Relaxed crystal structures

TiNbN2 (P63/mmc), relaxed in r2SCAN:
{"group": "P6_3/mmc", "cell": {"a": 2.99, "c": 10.424}, "sites": [["Ti", "2a", 0, 0, 0], ["Nb", "2c", "1/3", "2/3", 0.25], ["N", "4f", "1/3", "2/3", 0.6186]]}

Ni2TiGe (P63/mmc), relaxed in r2SCAN:
{"group": "P6_3/mmc", "cell": {"a": 3.947, "c": 7.656}, "sites": [["Ge", "2a", 0, 0, 0], ["Ti", "2c", "1/3", "2/3", 0.25], ["Ni", "4f", "1/3", "2/3", 0.5869]]}

TiCd3 (P63/mmc), relaxed in r2SCAN:
{"group": "P6_3/mmc", "cell": {"a": 3.083, "c": 19.657}, "sites": [["Cd", "2a", 0, 0, 0], ["Ti", "2b", 0, 1, 0.25], ["Cd", "4f", "1/3", "2/3", 0.629]]}

TiCu3 (P63/mmc), relaxed in r2SCAN:
{"group": "P6_3/mmc", "cell": {"a": 2.619, "c": 17.157}, "sites": [["Cu", "2a", 0, 0, 0], ["Ti", "2c", "1/3", "2/3", 0.25], ["Cu", "4f", "1/3", "2/3", 0.6185]]}

KTiAs2 (P63/mmc), relaxed in r2SCAN:
{"group": "P6_3/mmc", "cell": {"a": 3.856, "c": 14.98}, "sites": [["Ti", "2a", 0, 0, 0], ["K", "2c", "1/3", "2/3", 0.25], ["As", "4f", "1/3", "2/3", 0.5889]]}

GaTiTe2 (P63/mmc), relaxed in r2SCAN:
{"group": "P6_3/mmc", "cell": {"a": 3.964, "c": 15.3}, "sites": [["Ti", "2a", 0, 0, 0], ["Ga", "2c", "1/3", "2/3", 0.25], ["Te", "4f", "1/3", "2/3", 0.6096]]}

TiNi2Cu (P63/mmc), relaxed in r2SCAN:
{"group": "P6_3/mmc", "cell": {"a": 2.606, "c": 16.414}, "sites": [["Cu", "2a", 0, 0, 0], ["Ti", "2c", "1/3", "2/3", 0.25], ["Ni", "4f", "1/3", "2/3", 0.6228]]}
